Relaxed structures: I-42d CuGaS2(110) on Pm-3m BaSnO3(110)

2 cells of CuGaS2(110) on 3 of BaSnO3(110), with [1-10] along [1-11]; the film is strained by −3.5% and −4.8% in the plane and +3.4% along its normal. The learned potential PET-MAD placed the film on the substrate, for up to three pairs of terminations. DFT then relaxed up to 6 Å on each side of the interface, with the rest of the substrate held and the rest of the film rigid, and the same atoms of each slab alone.

The interface (21 Ba, 24 Cu, 24 Ga, 63 O, 48 S and 21 Sn atoms), relaxed in r2SCAN+rVV10:
201
Lattice="4.1233 5.8312 0 -8.2465 5.8312 0 0 0 57.6" pbc="T T F"
O -6.184 4.471 7.132
O -2.061 4.47 7.132
O 2.063 4.471 7.132
Ba -4.122 5.684 8.14
Ba 0.001 5.684 8.14
Ba -4.122 11.515 8.14
O 0.001 2.621 8.284
O -4.122 8.452 8.284
O 0.001 8.452 8.284
Sn -2.06 2.974 8.381
Sn 2.063 2.974 8.381
Sn -2.06 8.805 8.381
O -6.185 7.136 9.58
O -2.061 7.136 9.58
O 2.062 7.136 9.58
O -2.065 4.23 9.952
O 2.058 4.23 9.952
O -2.065 10.061 9.952
O -0.001 0.017 11.211
Sn -6.185 5.826 11.215
O -4.124 5.848 11.211
Sn -2.062 5.826 11.215
O -0.001 5.848 11.211
Sn 2.061 5.826 11.215
Ba -0.002 2.889 11.262
Ba -4.126 8.72 11.262
Ba -0.003 8.72 11.262
O -2.062 1.458 12.684
O -6.185 4.373 12.684
O -2.062 4.373 12.684
O 2.062 4.373 12.684
O -6.185 7.289 12.684
O -2.062 7.289 12.684
Ba 0 0 14.142
O -4.123 2.916 14.142
Sn -2.062 2.916 14.142
O 0 2.916 14.142
Sn 2.062 2.916 14.142
Ba -4.123 5.831 14.142
Ba 0 5.831 14.142
O -4.123 8.747 14.142
Sn -2.062 8.747 14.142
O -2.062 1.458 15.6
O -6.185 4.373 15.6
O -2.062 4.373 15.6
O 2.062 4.373 15.6
O -6.185 7.289 15.6
O -2.062 7.289 15.6
O 0 0 17.058
Ba -4.123 2.916 17.058
Ba 0 2.916 17.058
Sn -6.185 5.831 17.058
O -4.123 5.831 17.058
Sn -2.062 5.831 17.058
O 0 5.831 17.058
Sn 2.062 5.831 17.058
Ba -4.123 8.747 17.058
O -2.062 1.458 18.515
O -6.185 4.373 18.515
O -2.062 4.373 18.515
O 2.062 4.373 18.515
O -6.185 7.289 18.515
O -2.062 7.289 18.515
Ba 0 0 19.973
O -4.123 2.916 19.973
Sn -2.062 2.916 19.973
O 0 2.916 19.973
Sn 2.062 2.916 19.973
Ba -4.123 5.831 19.973
Ba 0 5.831 19.973
O -4.123 8.747 19.973
Sn -2.062 8.747 19.973
O -2.062 1.458 21.431
O -6.185 4.373 21.431
O -2.062 4.373 21.431
O 2.062 4.373 21.431
O -6.185 7.289 21.431
O -2.062 7.289 21.431
Ba -0.002 8.738 22.788
Ba 0.002 2.904 22.89
Sn -2.061 5.828 22.892
Sn 2.052 5.811 22.907
Sn -6.195 5.851 22.877
O -4.14 5.866 22.858
O -0.001 5.864 22.897
Ba -4.128 8.761 22.902
O -4.115 11.615 22.878
O -2.057 4.248 24.16
O 2.039 4.306 24.311
O -6.118 4.451 24.37
O -2.208 7.209 24.444
O -6.238 7.295 24.422
O 2.248 7.12 24.458
O -0.001 8.241 25.376
Sn -2.164 2.89 25.665
Ba -4.223 6.014 25.722
O -0.098 2.852 25.825
O -4.001 8.827 25.767
Sn -1.93 8.82 25.751
Sn 2.017 2.98 25.851
Ba 4.113 5.818 25.892
Ba -0.148 5.644 26.023
O -2.635 4.447 26.79
O 2.01 4.588 27.114
O -5.336 4.045 27.282
S -5.903 7.51 28.036
Ga -3.675 3.809 28.286
S 1.011 7.465 28.39
Ga 2.454 3.874 28.783
S -3.627 10.296 28.813
S -1.308 4.526 29.003
Cu -7.487 6.633 29.254
Cu -0.824 6.663 29.327
S -4.49 4.495 30.421
Cu 1.544 6.869 30.552
S -2.392 7.47 30.696
Ga -2.512 9.733 30.675
S 1.709 4.597 30.791
S -0.412 1.659 30.878
Ga -0.438 3.93 30.894
Cu -4.334 6.514 31.157
Cu -3.62 3.973 32.498
S 0.695 7.537 32.639
Ga 0.616 0.93 32.729
Cu 2.696 3.938 32.7
Ga -1.439 6.84 32.684
S -5.502 7.526 32.704
S -3.394 10.366 32.677
S -1.467 4.599 32.784
S -0.328 1.696 34.626
Cu -0.425 3.938 34.629
S -4.464 4.593 34.631
S 1.721 4.593 34.631
Ga -4.523 6.834 34.63
Ga 1.661 6.834 34.63
S -2.39 7.527 34.626
Cu -2.486 9.77 34.629
Cu 0.603 1.021 36.567
Ga -3.492 3.917 36.57
Ga 2.693 3.917 36.57
S -1.359 4.611 36.572
Cu -1.459 6.852 36.567
S -5.496 7.507 36.567
S 0.689 7.507 36.567
S -3.421 10.442 36.572
S -0.34 1.677 38.512
Ga -0.4 3.918 38.51
S -4.452 4.612 38.506
S 1.733 4.612 38.506
Cu -4.548 6.854 38.509
Cu 1.637 6.854 38.509
S -2.402 7.509 38.512
Ga -2.462 9.75 38.51
Ga 0.631 1.002 40.45
Cu -3.521 3.936 40.447
Cu 2.664 3.936 40.447
S -1.373 4.591 40.448
Ga -1.431 6.833 40.45
S -3.434 10.423 40.448
S -5.482 7.527 40.452
S 0.703 7.526 40.452
S -0.328 1.696 42.387
Cu -0.425 3.938 42.39
S -4.464 4.593 42.392
S 1.721 4.593 42.392
Ga -4.523 6.834 42.39
Ga 1.661 6.834 42.39
S -2.39 7.527 42.387
Cu -2.486 9.77 42.39
Cu 0.603 1.021 44.328
Ga -3.492 3.917 44.33
Ga 2.693 3.917 44.33
S -1.359 4.611 44.333
Cu -1.459 6.852 44.328
S -5.496 7.507 44.328
S 0.689 7.507 44.328
S -3.421 10.442 44.333
Ga -0.406 3.897 46.25
Cu -4.521 6.833 46.236
Cu 1.664 6.833 46.236
Ga -2.467 9.728 46.25
S -0.312 1.661 46.271
S -4.448 4.583 46.307
S 1.737 4.583 46.307
S -2.373 7.492 46.271
S -1.441 4.587 48.139
S -3.502 10.418 48.139
Ga -7.527 6.839 48.21
Ga -1.342 6.839 48.21
S -5.418 7.588 48.176
S 0.767 7.588 48.176
Cu -3.663 4.056 48.457
Cu 2.521 4.055 48.457
Cu -0.038 3.73 49.57
Ga -4.192 6.419 49.647
Ga 1.993 6.419 49.647
Cu -2.1 9.561 49.57
S -0.223 1.592 50.178
S -2.285 7.423 50.178
S -4.442 4.496 50.563
S 1.742 4.496 50.563

The strained slab of I-42d CuGaS2(110) alone (24 Cu, 24 Ga and 48 S atoms), relaxed in r2SCAN+rVV10:
96
Lattice="4.1233 5.8312 0 -8.2465 5.8312 0 0 0 35.84" pbc="T T F"
S -5.548 7.398 6.824
S 0.637 7.398 6.824
S -1.323 4.503 7.206
S -3.384 10.334 7.206
Ga -3.236 3.497 7.732
Ga -5.298 9.328 7.732
Cu -7.326 6.64 7.813
Cu -1.142 6.64 7.813
Cu -4.753 6.945 8.915
Cu 1.432 6.945 8.915
Ga -0.381 3.918 9.179
S -4.45 4.668 9.219
S 1.735 4.668 9.219
Ga -2.443 9.749 9.179
S -0.478 1.661 9.254
S -2.539 7.492 9.255
Ga 0.563 0.968 11.148
S -1.405 4.561 11.124
Ga -1.498 6.799 11.148
S -5.539 7.484 11.088
S 0.646 7.484 11.088
S -3.467 10.392 11.124
Cu -3.55 3.9 11.157
Cu 2.634 3.9 11.157
S -0.389 1.681 13.066
Cu -0.485 3.923 13.069
S -4.524 4.578 13.072
S 1.661 4.578 13.072
Ga -4.584 6.819 13.07
Ga 1.601 6.819 13.07
S -2.451 7.512 13.066
Cu -2.547 9.755 13.069
Cu 0.542 1.006 15.007
Ga -3.553 3.902 15.01
Ga 2.632 3.902 15.01
S -1.419 4.596 15.012
Cu -1.519 6.837 15.007
S -5.556 7.492 15.008
S 0.629 7.492 15.008
S -3.481 10.427 15.012
S -4.512 4.597 16.947
S 1.673 4.597 16.947
Cu -4.608 6.839 16.95
Cu 1.577 6.839 16.95
S -0.401 1.662 16.952
Ga -0.46 3.903 16.95
S -2.462 7.494 16.952
Ga -2.522 9.734 16.95
Ga 0.571 0.987 18.89
Cu -3.581 3.921 18.888
Cu 2.604 3.921 18.888
S -1.433 4.576 18.888
Ga -1.491 6.818 18.89
S -5.543 7.511 18.892
S 0.642 7.511 18.892
S -3.495 10.408 18.888
S -0.389 1.681 20.827
Cu -0.485 3.923 20.83
S -4.524 4.578 20.832
S 1.661 4.578 20.832
Ga -4.584 6.819 20.831
Ga 1.601 6.819 20.831
S -2.451 7.512 20.827
Cu -2.547 9.755 20.83
Cu 0.542 1.006 22.768
Ga -3.553 3.902 22.77
Ga 2.632 3.902 22.77
S -1.419 4.596 22.773
Cu -1.519 6.837 22.768
S -5.556 7.492 22.768
S 0.629 7.492 22.768
S -3.481 10.427 22.773
S -0.372 1.645 24.711
Ga -0.466 3.882 24.69
S -4.508 4.567 24.747
S 1.677 4.567 24.747
Cu -4.581 6.818 24.676
Cu 1.604 6.818 24.676
S -2.434 7.477 24.711
Ga -2.528 9.713 24.69
S -1.501 4.572 26.58
S -5.478 7.573 26.617
S 0.707 7.573 26.617
S -3.563 10.403 26.58
Ga 0.659 0.993 26.65
Ga -1.403 6.824 26.65
Cu -3.724 4.04 26.897
Cu 2.461 4.04 26.897
Cu -0.098 3.714 28.01
Cu -2.16 9.546 28.01
Ga -4.252 6.404 28.087
Ga 1.932 6.403 28.087
S -0.283 1.577 28.618
S -2.345 7.408 28.618
S -4.503 4.481 29.003
S 1.682 4.481 29.003
